Relaxed surfaces of Os7Re2Ti8Si2 (I4/mmm)

Miller indices refer to the conventional cell with roughly a = 3.1 Å, c = 57.2 Å. A slab's termination, or an adsorbate's site, needn't be the most stable one. Unless it was free, the lattice is the bulk crystal's, which may come from another functional.

A (001) slab (7 Os, 2 Re, 2 Si and 8 Ti atoms), relaxed in r2SCAN:
19
Lattice="3.0971 0 0 0 3.0971 0 0 0 41.805" pbc="T T F"
Si 0 0 7.441
Re 1.549 1.549 8.57
Ti 0 0 10.166
Os 1.549 1.549 11.703
Ti 0 0 13.216
Os 1.549 1.549 14.763
Ti 0 0 16.291
Os 1.549 1.549 17.832
Ti 0 0 19.365
Os 1.549 1.549 20.903
Ti 0 0 22.44
Os 1.549 1.549 23.973
Ti 0 0 25.514
Os 1.549 1.549 27.042
Ti 0 0 28.589
Os 1.549 1.549 30.102
Ti 0 0 31.639
Re 1.549 1.549 33.235
Si 0 0 34.364

A (110) slab (35 Os, 10 Re, 10 Si and 40 Ti atoms), relaxed in r2SCAN:
95
Lattice="4.3799 0 0 -2.1899 28.5047 0 0 0 23.4598" pbc="T T F"
Si 2.19 13.558 7.226
Si 0 14.947 7.226
Ti 2.19 10.767 7.304
Ti 0 17.737 7.304
Ti 2.19 1.54 7.372
Ti 2.19 4.622 7.372
Ti 2.19 7.702 7.375
Re 0 12.365 7.413
Re 2.19 16.14 7.413
Ti 0 20.803 7.375
Ti 0 23.882 7.372
Ti 0 26.964 7.372
Os 0 0 7.518
Os 0 3.079 7.519
Os 0 6.155 7.516
Os 0 9.242 7.48
Os 2.19 19.263 7.48
Os 2.19 22.35 7.516
Os 2.19 25.426 7.519
Ti 0 1.54 9.537
Ti 0 4.62 9.536
Ti 0 7.704 9.532
Ti 0 10.768 9.496
Re 2.19 12.376 9.536
Si 0 13.584 9.503
Si 2.19 14.92 9.503
Re 0 16.129 9.536
Ti 2.19 17.736 9.496
Ti 2.19 20.801 9.532
Ti 2.19 23.884 9.536
Ti 2.19 26.965 9.537
Os 2.19 0 9.572
Os 2.19 3.077 9.572
Os 2.19 6.157 9.571
Os 2.19 9.232 9.552
Os 0 19.273 9.552
Os 0 22.347 9.571
Os 0 25.427 9.572
Os 0 0 11.73
Ti 2.19 1.541 11.73
Os 0 3.081 11.73
Ti 2.19 4.626 11.73
Os 0 6.163 11.73
Ti 2.19 7.71 11.73
Os 0 9.243 11.73
Ti 2.19 10.766 11.73
Re 0 12.394 11.73
Si 2.19 13.57 11.73
Si 0 14.935 11.73
Re 2.19 16.111 11.73
Ti 0 17.739 11.73
Os 2.19 19.262 11.73
Ti 0 20.795 11.73
Os 2.19 22.342 11.73
Ti 0 23.879 11.73
Os 2.19 25.424 11.73
Ti 0 26.964 11.73
Os 2.19 0 13.888
Ti 0 1.54 13.923
Os 2.19 3.077 13.887
Ti 0 4.62 13.923
Os 2.19 6.157 13.889
Ti 0 7.704 13.928
Os 2.19 9.232 13.908
Re 2.19 12.376 13.924
Re 0 16.129 13.924
Os 0 19.273 13.908
Ti 2.19 20.801 13.928
Os 0 22.347 13.889
Ti 2.19 23.884 13.923
Os 0 25.427 13.887
Ti 2.19 26.965 13.923
Ti 0 10.768 13.964
Si 0 13.584 13.957
Si 2.19 14.92 13.957
Ti 2.19 17.736 13.964
Os 0 0 15.941
Os 0 3.079 15.941
Os 0 6.155 15.944
Os 2.19 22.35 15.944
Os 2.19 25.426 15.941
Os 0 9.242 15.98
Re 0 12.365 16.047
Re 2.19 16.14 16.047
Os 2.19 19.263 15.98
Ti 2.19 1.54 16.088
Ti 2.19 4.622 16.088
Ti 2.19 7.702 16.085
Ti 0 20.803 16.085
Ti 0 23.882 16.088
Ti 0 26.964 16.088
Ti 2.19 10.767 16.156
Si 2.19 13.558 16.234
Si 0 14.947 16.234
Ti 0 17.737 16.156

A (1 0 19) slab (35 Os, 10 Re, 10 Si and 40 Ti atoms), relaxed in r2SCAN:
95
Lattice="3.0971 0 0 -1.5485 40.9655 0 0 0 23.856" pbc="T T F"
Re 0 31.302 7.25
Ti 1.549 33.44 7.226
Si 1.549 29.375 7.284
Ti 1.549 37.75 7.363
Ti 0.001 1.115 7.49
Si 0.001 26.9 7.507
Os 0 35.595 7.464
Ti 0 5.454 7.621
Os 0 39.912 7.583
Os 1.549 3.28 7.711
Os 1.548 7.621 7.842
Ti -0.001 9.798 7.758
Ti -0.001 22.669 7.798
Ti -0.001 14.122 7.894
Ti 0.001 18.41 7.949
Re 1.549 25.02 7.854
Os 1.548 11.964 7.983
Os 1.549 16.28 8.096
Os 1.548 20.583 8.066
Re 0 28.796 9.206
Ti 1.549 31.15 9.337
Os 0 33.32 9.44
Ti 1.549 35.5 9.479
Si 1.549 26.866 9.553
Os 0 37.676 9.58
Ti 1.549 39.847 9.603
Os 1.549 1.05 9.705
Ti 0 3.218 9.731
Si 0 24.763 9.73
Os 1.548 5.387 9.833
Ti 0 7.558 9.861
Os 1.548 9.728 9.966
Ti 0 11.902 10.004
Os 1.548 14.078 10.109
Ti 0 16.245 10.127
Ti 0 20.565 10.092
Re 1.548 22.832 10.079
Os 1.549 18.413 10.186
Re 0 26.612 11.491
Ti 1.549 28.894 11.487
Os 0 31.055 11.526
Ti 1.549 33.248 11.586
Os 0 35.428 11.665
Ti 1.549 37.606 11.732
Si 1.549 24.681 11.83
Os 0 39.778 11.8
Ti 0 0.982 11.864
Os 1.549 3.152 11.928
Ti 0 5.321 11.992
Si 0 22.588 12.026
Os 1.548 7.49 12.056
Ti 0 9.663 12.124
Os 1.548 11.84 12.191
Ti 0 14.021 12.27
Os 1.548 16.214 12.33
Ti 0 18.375 12.369
Re 1.548 20.657 12.365
Os 0 28.855 13.67
Ti 1.548 31.024 13.729
Os 0 33.191 13.747
Re 0 24.436 13.777
Ti 1.549 26.703 13.764
Ti 1.548 35.366 13.852
Os 0 37.541 13.89
Os 1.549 0.916 14.023
Ti 1.549 39.711 13.995
Ti 0 3.085 14.125
Si 1.548 22.506 14.126
Os 1.548 5.254 14.151
Ti 0 7.422 14.253
Os 1.548 9.593 14.275
Si 0 20.402 14.303
Ti 0 11.768 14.377
Os 1.548 13.949 14.416
Ti -0.001 16.119 14.519
Re 1.549 18.473 14.65
Os 0 26.686 15.79
Os -0.001 30.988 15.76
Ti 1.548 28.859 15.907
Os 0 35.305 15.873
Re 0 22.248 16.002
Ti 1.549 33.147 15.962
Os 0 39.648 16.014
Os 1.548 3.024 16.145
Ti 1.55 24.6 16.058
Ti 1.549 37.471 16.098
Ti 0 0.849 16.235
Os 1.548 7.357 16.273
Si 1.548 20.369 16.349
Ti -0.001 5.188 16.366
Os 1.548 11.673 16.392
Ti 0 9.519 16.493
Ti 0 13.829 16.63
Re 1.548 15.967 16.606
Si 0 17.894 16.572

A (112) slab (35 Os, 10 Re, 10 Si and 40 Ti atoms), relaxed in r2SCAN with the first 35 atoms held:
95
Lattice="4.3799 0 0 0 28.5887 0 0 0 25.4995" pbc="T T F"
Os 0 8.857 10.828
Ti 2.19 10.37 10.944
Re 0 12.003 11.07
Si 2.19 13.177 11.16
Si 0 14.573 11.267
Re 2.19 15.747 11.357
Ti 0 17.379 11.483
Os 2.19 18.893 11.599
Ti 0 20.431 11.717
Os 2.19 21.959 11.834
Ti 0 23.491 11.952
Os 2.19 25.024 12.07
Ti 0 26.554 12.187
Os 2.19 28.085 12.305
Ti 0 1.028 12.423
Os 2.19 2.558 12.54
Ti 0 4.091 12.658
Os 2.19 5.624 12.776
Ti 0 7.151 12.893
Os 2.19 8.689 13.011
Ti 0 10.203 13.128
Re 2.19 11.835 13.253
Si 0 13.009 13.343
Si 2.19 14.405 13.45
Re 0 15.579 13.541
Ti 2.19 17.212 13.666
Os 0 18.725 13.782
Ti 2.19 20.263 13.901
Os 0 21.791 14.018
Ti 2.19 23.324 14.136
Os 0 24.856 14.253
Ti 2.19 26.386 14.371
Os 0 27.918 14.489
Ti 2.19 0.861 14.606
Os 0 2.39 14.724
Ti 0 20.799 7.518
Ti 0 23.866 7.61
Os 2.19 22.287 7.674
Ti 0 26.909 7.834
Os 2.19 25.363 7.868
Ti 0 1.374 8.068
Os 2.19 28.41 8.1
Os 2.19 2.887 8.339
Ti 0 4.442 8.305
Ti 0 7.508 8.544
Os 2.19 5.95 8.569
Ti 0 10.579 8.734
Os 2.19 9.033 8.783
Si 0 13.378 8.889
Re 2.19 12.156 8.969
Si 2.19 14.758 8.99
Ti 2.19 17.548 9.24
Re 0 15.958 9.271
Os 0 19.096 9.467
Ti 2.19 20.551 9.507
Os 0 22.136 9.683
Ti 2.19 23.659 9.771
Os 0 25.2 9.92
Ti 2.19 26.729 10
Ti 2.19 1.203 10.233
Os 0 28.259 10.153
Os 0 2.728 10.388
Ti 2.19 4.264 10.468
Os 0 5.792 10.62
Ti 2.19 7.331 10.697
Ti 2.19 3.923 14.855
Os 0 5.457 14.933
Ti 2.19 6.992 15.089
Os 0 8.52 15.182
Ti 2.19 10.045 15.358
Re 0 11.657 15.436
Si 2.19 12.854 15.564
Si 0 14.187 15.646
Re 2.19 15.391 15.722
Ti 0 17.007 15.865
Os 2.19 18.577 15.96
Ti 0 20.067 16.089
Os 2.19 21.61 16.052
Ti 0 23.156 16.311
Os 2.19 24.695 16.276
Os 2.19 27.756 16.517
Ti 0 26.215 16.552
Ti 0 0.691 16.785
Os 2.19 2.236 16.752
Ti 0 3.762 17.019
Os 2.19 5.305 16.984
Ti 0 6.834 17.243
Os 2.19 8.377 17.249
Ti 0 9.88 17.547
Re 2.19 11.488 17.558
Si 0 12.66 17.832
Re 0 15.25 17.816
Si 2.19 14.042 17.957
Ti 2.19 16.805 17.999
Os 0 18.108 17.965
